Relaxed structures: P63/mmc Hf(0001) on Pm-3m LaMg(100)

9 cells of Hf(0001) on 5 of LaMg(100), with [1-100] along [011]; the film is strained by +1.7% and −2.2% in the plane and +0.0% along its normal. The learned potential PET-MAD placed the film on the substrate, for up to three pairs of terminations. DFT then relaxed up to 6 Å on each side of the interface, with the rest of the substrate held and the rest of the film rigid, and the same atoms of each slab alone.

The interface (Hf45La15Mg15), relaxed in r2SCAN+rVV10:
75
Lattice="3.9634 3.9634 0 -11.8903 7.9269 0 0 0 35.84" pbc="T T F"
Mg -1.98 1.974 6.605
Mg -5.943 5.938 6.605
Mg -1.979 5.938 6.605
Mg -9.906 9.901 6.605
Mg -5.943 9.901 6.605
La -3.963 3.959 8.579
La 0 3.96 8.579
La -7.927 7.923 8.579
La -3.963 7.923 8.579
La -7.927 11.886 8.579
Mg -1.979 1.979 10.563
Mg -5.943 5.942 10.563
Mg -1.979 5.942 10.563
Mg -9.906 9.906 10.563
Mg -5.943 9.906 10.563
La -3.965 3.98 12.546
La 0.009 3.951 12.505
La -7.933 7.934 12.503
La -3.939 7.919 12.543
La -11.879 7.932 12.558
Mg -1.995 1.979 14.409
Mg -1.941 5.943 14.431
Mg -5.944 5.981 14.427
Mg -5.938 9.893 14.405
Mg -9.889 9.924 14.453
La -3.945 4.023 16.443
La -3.903 7.942 16.447
La -11.858 7.951 16.428
La 0.017 3.948 16.503
La -7.932 7.95 16.5
Hf -5.731 5.311 19.1
Hf -2.611 6.151 19.1
Hf -10.1 9.711 19.051
Hf 2.601 4.841 19.227
Hf -7.046 10.521 19.232
Hf -3.549 3.039 19.366
Hf -0.478 3.915 19.449
Hf -7.973 7.444 19.448
Hf -4.883 8.339 19.366
Hf -1.788 2.586 21.743
Hf 1.374 3.506 21.688
Hf -3.947 4.9 21.66
Hf -0.924 5.735 21.713
Hf -6.153 6.999 21.713
Hf -3.022 7.938 21.66
Hf -11.413 8.4 21.657
Hf -8.38 9.295 21.688
Hf -5.336 10.1 21.743
Hf -3.553 3.045 24.226
Hf -0.47 3.926 24.226
Hf 2.612 4.807 24.226
Hf -5.755 5.247 24.226
Hf -2.672 6.128 24.226
Hf -7.957 7.449 24.226
Hf -4.874 8.33 24.226
Hf -10.159 9.651 24.226
Hf -7.076 10.532 24.226
Hf -1.741 2.656 26.788
Hf 1.342 3.536 26.788
Hf -3.942 4.858 26.788
Hf -0.86 5.738 26.788
Hf -9.227 6.179 26.788
Hf -6.144 7.06 26.788
Hf -3.062 7.94 26.788
Hf -11.429 8.381 26.788
Hf -8.346 9.261 26.788
Hf -3.535 3.061 29.208
Hf -0.452 3.942 29.208
Hf 2.63 4.822 29.208
Hf -5.737 5.263 29.208
Hf -2.654 6.143 29.208
Hf -7.939 7.465 29.208
Hf -4.856 8.345 29.208
Hf -10.141 9.666 29.208
Hf -7.058 10.547 29.208

The strained slab of P63/mmc Hf(0001) alone (Hf45), relaxed in r2SCAN+rVV10:
45
Lattice="3.9634 3.9634 0 -11.8903 7.9269 0 0 0 23.04" pbc="T T F"
Hf -3.523 3.076 6.593
Hf -0.44 3.957 6.592
Hf 2.643 4.838 6.592
Hf -5.724 5.278 6.592
Hf -2.642 6.159 6.592
Hf -7.926 7.48 6.592
Hf -4.844 8.36 6.593
Hf -10.128 9.682 6.593
Hf -7.046 10.562 6.592
Hf -1.721 2.673 8.958
Hf 1.361 3.554 8.958
Hf -3.923 4.876 8.958
Hf -0.841 5.755 8.958
Hf -9.208 6.196 8.958
Hf -6.125 7.077 8.959
Hf -3.042 7.958 8.958
Hf -11.41 8.398 8.958
Hf -8.327 9.279 8.958
Hf -3.54 3.058 11.52
Hf -0.458 3.939 11.52
Hf 2.625 4.82 11.52
Hf -5.742 5.26 11.52
Hf -2.66 6.141 11.52
Hf -7.944 7.462 11.52
Hf -4.861 8.343 11.52
Hf -10.146 9.664 11.52
Hf -7.063 10.545 11.52
Hf -1.728 2.669 14.082
Hf 1.355 3.55 14.082
Hf -3.93 4.871 14.082
Hf -0.847 5.752 14.082
Hf -9.214 6.192 14.082
Hf -6.132 7.073 14.082
Hf -3.049 7.954 14.082
Hf -11.416 8.394 14.082
Hf -8.334 9.275 14.082
Hf -3.522 3.074 16.501
Hf -0.44 3.955 16.501
Hf 2.643 4.836 16.501
Hf -5.724 5.276 16.501
Hf -2.641 6.157 16.501
Hf -7.926 7.478 16.501
Hf -4.843 8.359 16.501
Hf -10.128 9.68 16.501
Hf -7.045 10.561 16.501

The interface (Hf45La15Mg15), relaxed in r2SCAN+rVV10:
75
Lattice="3.9634 3.9634 0 -11.8903 7.9269 0 0 0 34.56" pbc="T T F"
La -3.967 3.962 6.525
La -0.004 3.962 6.525
La 3.96 3.962 6.525
La -7.931 7.925 6.525
La -3.967 7.925 6.525
Mg -1.983 1.981 8.369
Mg 1.98 1.981 8.369
Mg -5.947 5.944 8.369
Mg -1.983 5.944 8.369
Mg -5.947 9.908 8.369
La -3.968 3.964 10.337
La -0.005 3.964 10.337
La 3.959 3.964 10.337
La -7.932 7.928 10.337
La -3.968 7.928 10.337
Mg -1.834 6.095 12.191
Mg -2.019 1.813 12.364
Mg 1.906 2.063 12.379
Mg -6.127 5.911 12.371
Mg -5.86 9.837 12.382
La -0.278 3.995 14.064
La -3.936 7.638 14.075
La -3.682 4.252 14.24
La -8.113 8.096 14.422
La -7.771 11.699 14.418
Mg -2.131 1.706 15.773
Mg 1.577 2.355 15.85
Mg -6.232 5.795 15.773
Mg -5.563 9.515 15.849
Mg -1.563 6.353 15.868
Hf -0.652 2.861 18.114
Hf -2.981 4.933 18.098
Hf -5.053 7.265 18.11
Hf 2.468 3.775 18.219
Hf -8.108 6.416 18.225
Hf -10.372 8.455 18.161
Hf -7.388 9.431 18.16
Hf -5.97 4.144 18.256
Hf 0.191 5.906 18.26
Hf -1.933 1.56 20.633
Hf 1.114 2.431 20.572
Hf -1.119 4.612 20.589
Hf -6.353 5.982 20.633
Hf -3.303 6.799 20.586
Hf -8.584 8.173 20.64
Hf -5.488 9.027 20.573
Hf -7.669 11.224 20.638
Hf -4.169 3.748 20.653
Hf -0.68 2.83 23.14
Hf 2.403 3.711 23.14
Hf -5.964 4.152 23.14
Hf -2.881 5.032 23.14
Hf 0.201 5.913 23.14
Hf -8.166 6.354 23.14
Hf -5.083 7.234 23.14
Hf -10.368 8.556 23.14
Hf -7.285 9.436 23.14
Hf -1.95 1.56 25.702
Hf 1.133 2.441 25.702
Hf -4.152 3.762 25.702
Hf -1.069 4.643 25.702
Hf -6.354 5.964 25.702
Hf -3.271 6.845 25.702
Hf -8.556 8.166 25.702
Hf -5.473 9.047 25.702
Hf -7.675 11.249 25.702
Hf -0.662 2.846 28.122
Hf 2.421 3.727 28.122
Hf -5.946 4.167 28.122
Hf -2.863 5.048 28.122
Hf 0.219 5.929 28.122
Hf -8.148 6.369 28.122
Hf -5.065 7.25 28.122
Hf -10.35 8.571 28.122
Hf -7.267 9.452 28.122
